Relaxed surfaces of Li4MoO5 (P-1)

Miller indices refer to the conventional cell with roughly a = 5.1 Å, b = 7.7 Å, c = 5.1 Å, alpha = 101.8°, beta = 101.8°, gamma = 108.8°. A slab's termination, or an adsorbate's site, needn't be the most stable one. Unless it was free, the lattice is the bulk crystal's, which may come from another functional.

A (010) slab (32 Li, 8 Mo and 40 O atoms), relaxed in r2SCAN+U:
80
Lattice="6.4272 0 0 0.0941 7.8603 0 0 0 28.5073" pbc="T T F"
Li 4.769 0.267 7.636
O 6.16 4.427 7.789
O 2.959 0.514 7.898
Li 1.179 1.118 8.238
Li 4.328 4.96 8.187
O 5.716 1.662 8.365
O 2.474 5.574 8.373
Li 0.325 6.011 8.902
O 4.848 6.72 8.926
Li 3.474 2.116 9.004
O 1.581 2.74 9.122
Mo 6.229 3.268 9.112
Mo 2.965 7.059 9.199
O 4.423 3.687 9.661
O 1.22 7.632 9.653
Li 5.619 0.418 10.134
Li 2.414 4.289 10.107
O 0.384 4.747 10.43
O 3.583 0.843 10.516
Li 1.684 1.551 10.847
Li 4.954 5.44 10.819
O 3.1 6.211 10.981
O 6.259 2.283 11.114
Li 4.268 2.756 11.455
Li 1.07 6.614 11.464
O 5.505 7.209 11.829
O 2.246 3.279 11.867
Mo 0.456 3.75 12.295
Mo 3.769 7.81 12.276
O 1.825 0.344 12.488
O 5.072 4.291 12.515
Li 6.322 0.891 12.865
Li 3.103 4.835 12.875
O 4.239 1.429 13.145
O 1.046 5.332 13.063
Li 2.346 2.091 13.502
Li 5.594 5.985 13.469
O 3.683 6.626 13.705
O 0.426 2.699 13.796
Li 1.785 7.081 14.175
Li 4.956 3.309 14.332
O 6.315 7.691 14.712
O 3.058 3.764 14.803
Li 4.3 0.439 15.005
Li 1.147 4.405 15.039
O 2.408 1.101 15.363
O 5.695 5.058 15.445
Li 0.325 1.638 15.642
Li 3.638 5.555 15.632
O 4.821 2.185 16.019
O 1.669 6.099 15.992
Mo 2.972 2.58 16.231
Mo 6.285 6.64 16.212
O 4.495 7.111 16.64
O 1.236 3.181 16.678
Li 5.671 3.776 17.043
Li 2.473 7.634 17.052
O 0.388 0.246 17.393
O 3.641 4.179 17.526
Li 4.963 0.978 17.661
Li 1.787 4.95 17.688
O 3.064 1.687 17.991
O 6.357 5.643 18.077
Li 1.027 2.111 18.373
Li 4.327 6.101 18.401
O 2.318 6.703 18.847
O 5.521 2.758 18.855
Mo 3.776 3.331 19.308
Mo 0.512 7.122 19.395
O 5.16 7.65 19.386
Li 3.173 0.414 19.504
O 1.893 3.67 19.582
Li 6.416 4.379 19.605
O 0.931 0.868 20.143
O 4.267 4.816 20.135
Li 5.467 1.411 20.269
Li 2.413 5.43 20.321
O 3.688 2.016 20.609
O 0.581 5.963 20.719
Li 1.877 2.262 20.872

A (010) slab (16 Li, 4 Mo and 20 O atoms), relaxed in r2SCAN+U with the first 15 atoms held:
40
Lattice="5.0471 0 0 -1.0146 5.0048 0 0 0 27.9867" pbc="T T F"
Mo 2.352 2.807 11.768
O 0.873 1.635 11.979
Li 4.259 0.494 12.323
O 1.539 4.192 12.605
Li -0.173 3.109 12.958
O 3.209 2.024 13.212
Li 1.608 0.879 13.733
O 4.039 4.739 14.254
Li 2.373 3.654 14.509
O 0.661 2.571 14.861
Li 4.003 1.264 15.143
O 2.342 0.123 15.487
Mo -0.151 3.956 15.698
O 3.338 2.971 16.134
Li 1.663 1.762 16.531
O 1.483 2.588 7.363
Li -0.091 1.521 7.684
O 3.312 0.455 7.909
Li 0.655 4.088 8.365
Mo 2.465 1.84 8.627
O 3.957 2.943 8.635
O 0.941 0.764 9.191
Li 3.289 4.604 9.553
O 1.621 3.341 10.026
Li -0.114 2.257 10.279
O 3.175 1.333 10.603
Li 1.592 0.038 10.906
O 3.909 3.841 11.426
O 0.026 0.482 17.044
Li 2.323 4.479 17.11
O 0.598 3.495 17.545
Li 4.011 2.199 17.853
O 2.309 1.07 18.384
Mo 0.785 0.022 18.791
Li 1.663 2.81 19.017
O 3.356 3.772 19.074
O -0.125 1.316 19.707
Li 3.31 0.178 19.778
O 0.719 4.163 20.14
Li 4.417 2.932 20.379

A (21-1) slab (40 Li, 10 Mo and 50 O atoms), relaxed in r2SCAN+U:
100
Lattice="8.2356 0 0 -2.1105 10.1504 0 0 0 26.9277" pbc="T T F"
O 0.977 0.021 7.139
Mo 1.086 0.014 8.823
O 6.963 4.124 9.113
O 0.999 1.866 9.242
Li 0.893 3.847 9.218
O 3.317 4.018 9.153
Li 3.116 5.845 9.205
Li -1.183 6.192 9.215
O -1.081 8.286 9.222
O 0.836 10.14 9.216
Li 4.99 0.341 9.339
Li 7.185 2.005 9.296
Li 3.036 2.064 9.326
O 5.156 2.219 9.255
O 5.05 5.974 9.273
O 1.092 6.184 9.327
Li 5.318 8.053 9.422
Li 0.76 8.201 9.375
O 5.237 10.113 9.368
Mo 5.158 4.068 9.532
Mo 1.075 6.098 11.14
Li 0.964 2.037 11.233
O 1.022 4.207 11.248
O 3.22 10.119 11.236
O 5.16 4.061 11.32
O 1.054 7.989 11.343
Li -1.059 8.128 11.341
Li 0.958 10.018 11.288
O -1.228 10.123 11.338
O 7.206 1.89 11.384
Li 5.232 1.954 11.383
Li 3.005 4.077 11.43
O -0.854 6.101 11.427
O 2.917 6.087 11.425
Li 5.019 6.238 11.411
O 5.069 8.215 11.358
O 3.059 2.02 11.484
Li 7.287 3.986 11.468
Mo 5.122 10.134 11.46
Li 3.058 8.143 11.669
Mo 3.123 1.987 13.29
O 0.903 6.058 13.331
O 5.119 10.116 13.304
O 3.099 0.117 13.44
Li 7.276 2.115 13.435
O 5.354 6.063 13.406
Li 5.181 8.063 13.42
Li 5.14 0.005 13.508
O 4.968 2.006 13.522
O 3.084 3.885 13.474
Li 1.043 4.034 13.464
Li 5.161 4.034 13.464
O 7.238 4.183 13.454
Li 3.045 5.953 13.493
O -1.013 7.952 13.487
Li 0.987 8.174 13.454
Li -1.012 10.045 13.473
O 1.182 2.01 13.596
Mo -1.037 6.082 13.638
O 3.092 8.103 13.624
Li 5.153 10.076 15.259
O -0.973 6.048 15.444
Li 5.302 1.83 15.517
O 2.94 1.968 15.501
O 7.405 1.982 15.502
Li 7.317 3.991 15.497
Li 3.035 4.082 15.46
Li 5.089 6.115 15.544
O 3.115 6.179 15.544
Mo 3.089 8.085 15.467
O 1.032 0.08 15.584
O 5.161 4.008 15.608
O 1.203 8.096 15.59
Li -0.983 8.201 15.64
O 3.142 10.003 15.57
Li 1.035 10.091 15.587
O 1.064 3.861 15.68
Li 1.121 6.031 15.695
O 4.991 8.099 15.692
Mo 1.011 1.971 15.788
Mo 5.164 4 17.396
Li 5.003 0.016 17.506
O 0.994 1.884 17.601
Li -0.95 6.005 17.602
Li 3.136 6.064 17.632
Li 5.332 7.728 17.588
O 2.975 8.106 17.56
Li -0.785 10.018 17.553
Li 3.269 1.876 17.713
O 5.272 2.095 17.655
Li 7.206 2.224 17.723
Li 1.193 4.221 17.71
O 5.165 5.849 17.673
O 1.087 6.202 17.686
O -0.861 8.079 17.712
O 1.056 9.933 17.706
O 3.359 3.944 17.815
O 7.004 4.051 17.775
Mo 1 8.055 18.105
O 1.109 8.047 19.788

A (11-1) slab (32 Li, 8 Mo and 40 O atoms), relaxed in r2SCAN+U:
80
Lattice="6.4272 0 0 0.0105 8.2356 0 0 0 27.3457" pbc="T T F"
O 1.341 5.145 7.343
O 1.052 0.969 7.4
Li 1.252 3.2 7.379
Li 1.252 7.092 7.41
O 3.028 3.286 8.019
O 3.045 6.999 8.009
Li 3.092 0.966 8.137
Mo 2.915 5.143 8.33
O 4.754 5.132 8.655
O 4.966 1.02 8.75
Li 4.799 7.185 8.81
Li 4.779 3.087 8.86
Mo 0.375 1.054 9.043
Li 0.174 5.145 9.23
O 0.317 2.912 9.282
O 0.304 7.345 9.363
O 2.096 1.025 9.908
Li 2.194 2.991 10.044
O 2.287 5.151 10.003
Li 2.299 7.301 10.113
Li 4.132 0.977 10.64
Li 4.254 5.235 10.728
O 4.139 3.067 10.823
O 4.295 7.229 10.778
O 6.129 0.89 11.227
O 6.122 5.366 11.273
Li 6.218 3.074 11.35
Mo 6.05 7.218 11.515
Li 1.589 1.054 11.95
Li 1.571 5.17 11.978
O 1.464 7.226 11.953
O 1.72 3.114 12.052
Mo 3.556 3.171 12.54
Li 3.384 7.23 12.634
O 3.489 5.01 12.737
O 3.458 1.193 12.79
O 5.484 7.262 13.227
O 5.305 3.114 13.257
Li 5.469 1.13 13.446
Li 5.385 5.125 13.373
Li 0.864 3.067 13.9
Li 0.959 7.307 13.972
O 1.028 1.082 14.089
O 0.86 5.17 14.118
O 2.875 3.003 14.555
O 2.854 7.422 14.609
Li 2.959 5.202 14.712
Mo 2.777 1.026 14.806
O 4.613 1.083 15.294
Li 4.744 3.143 15.396
O 4.88 5.206 15.393
Li 4.773 7.262 15.367
Mo 0.294 5.215 15.831
Li 0.115 1.123 15.995
O 0.204 3.307 16.119
O 0.222 7.067 16.073
O 2.194 1.13 16.523
O 2.049 5.203 16.567
Li 2.089 7.197 16.617
Li 2.202 3.22 16.706
Li 4.044 5.131 17.232
Li 4.139 1.206 17.301
O 4.057 7.281 17.342
O 4.237 3.171 17.437
O 6.039 5.087 17.982
O 6.016 1.284 18.064
Li 6.169 7.287 18.116
Mo 5.958 3.142 18.303
Li 1.554 1.11 18.486
Li 1.544 5.247 18.536
O 1.367 3.176 18.596
O 1.589 7.3 18.691
Mo 3.429 7.289 19.015
Li 3.241 3.23 19.209
O 3.306 0.91 19.326
O 3.298 5.433 19.337
O 5.281 3.227 19.946
Li 5.092 5.34 19.936
Li 5.081 0.996 19.966
O 5.003 7.287 20.003

A (10-1) slab (48 Li, 12 Mo and 60 O atoms), relaxed in r2SCAN+U:
120
Lattice="7.6597 0 0 -2.3633 11.7125 0 0 0 26.526" pbc="T T F"
O 4.35 3.887 7.318
O -0.625 9.711 7.292
Li 0.496 1.35 7.67
Li 6.013 7.931 8.043
Li 3.395 2.165 8.102
O 2.176 5.639 8.214
Li 0.912 8.886 8.216
O 4.869 11.511 8.158
O 2.094 0.631 8.352
Li 5.834 3.137 8.391
O 4.811 6.464 8.443
Mo 3.85 4.923 8.653
Mo -1.127 10.677 8.669
O 5.016 1.466 8.84
O 0.007 7.34 8.824
Li 3.737 9.885 8.843
Li 1.11 4.084 8.91
O -0.168 2.419 9.066
O 2.47 8.317 9.183
O 5.44 9.287 9.437
O 2.778 3.42 9.466
Li 3.716 0.108 9.592
Li 6.387 5.916 9.608
Mo 1.485 6.819 9.822
Mo 6.463 0.924 9.871
O 5.246 4.316 9.869
O 0.248 10.204 9.853
Li 4.224 7.63 10.021
Li 1.599 1.84 10.091
O 0.49 5.223 10.302
O 3.155 11.061 10.281
O 0.423 0.17 10.571
Li 4.251 2.772 10.559
O 3.08 6.025 10.583
Li -0.709 8.568 10.56
Li -0.661 3.655 10.844
Li 2.037 9.423 10.888
O 3.193 1.082 11.234
O 5.843 6.94 11.218
Li 2.129 4.355 11.272
Li 4.791 10.205 11.321
O 6.043 1.808 11.385
O 1.019 7.649 11.387
Li 4.684 5.155 11.648
Li -0.294 11.018 11.704
Li 4.95 0.191 12.133
O 1.116 2.762 12.054
Li -0.027 6.049 12.07
O 3.77 8.617 12.054
O -1.313 9.357 12.333
O 3.695 3.5 12.352
Li 2.603 6.924 12.533
Li -0.033 1.075 12.566
O 6.616 4.405 12.705
O 1.62 10.249 12.704
Mo 2.781 1.902 12.813
Mo 5.422 7.755 12.782
O 1.475 5.253 13.139
O 4.121 11.11 13.138
Li 5.413 2.863 13.263
Li 0.401 8.719 13.263
O 1.691 0.472 13.387
O 4.341 6.328 13.388
Mo 0.385 3.823 13.713
Mo 3.041 9.683 13.744
O 4.21 1.321 13.821
O -0.817 7.188 13.822
Li 3.199 4.651 13.96
Li -1.8 10.513 13.993
O 7.13 2.225 14.174
O 2.116 8.08 14.193
Li 5.876 5.535 14.393
O 2.05 2.963 14.472
O 4.692 8.821 14.472
Li 0.829 11.389 14.455
Li 1.097 6.42 14.822
Li 6.142 0.57 14.878
O 4.783 3.917 15.141
O -0.217 9.788 15.139
Li 3.671 7.232 15.205
Li 1.037 1.37 15.254
O -0.027 4.643 15.292
O 2.619 10.498 15.308
Li -1.235 8.015 15.638
Li 3.827 2.07 15.682
O -2.278 11.413 15.943
Li 6.575 2.953 15.967
O 2.743 5.556 15.955
Li 1.511 8.87 15.966
O 2.676 0.502 16.224
O 5.307 6.376 16.245
Li 1.567 3.885 16.435
Li 4.239 9.808 16.505
O 5.579 1.41 16.657
Mo 4.362 4.801 16.655
O 0.554 7.234 16.673
Mo -0.682 10.619 16.704
Li -0.55 5.617 16.934
Li 2.075 11.522 16.918
O 0.388 2.305 17.059
O 3.023 8.151 17.089
O -1.667 9.121 17.343
O 3.334 3.306 17.46
Li 2.056 1.642 17.616
O 5.81 4.26 17.686
Li 4.725 7.553 17.683
O 0.795 10.098 17.702
Mo 6.976 0.802 17.873
Mo 1.93 6.761 17.857
Li 4.992 2.589 18.135
O 3.651 10.974 18.083
O 1.072 5.095 18.174
O 0.99 0.086 18.312
Li -0.109 8.551 18.31
Li -0.229 3.56 18.424
O 3.593 5.926 18.368
Li 2.449 9.507 18.483
Li 2.67 4.376 18.856
O 6.476 1.838 19.208
O 1.428 7.727 19.234
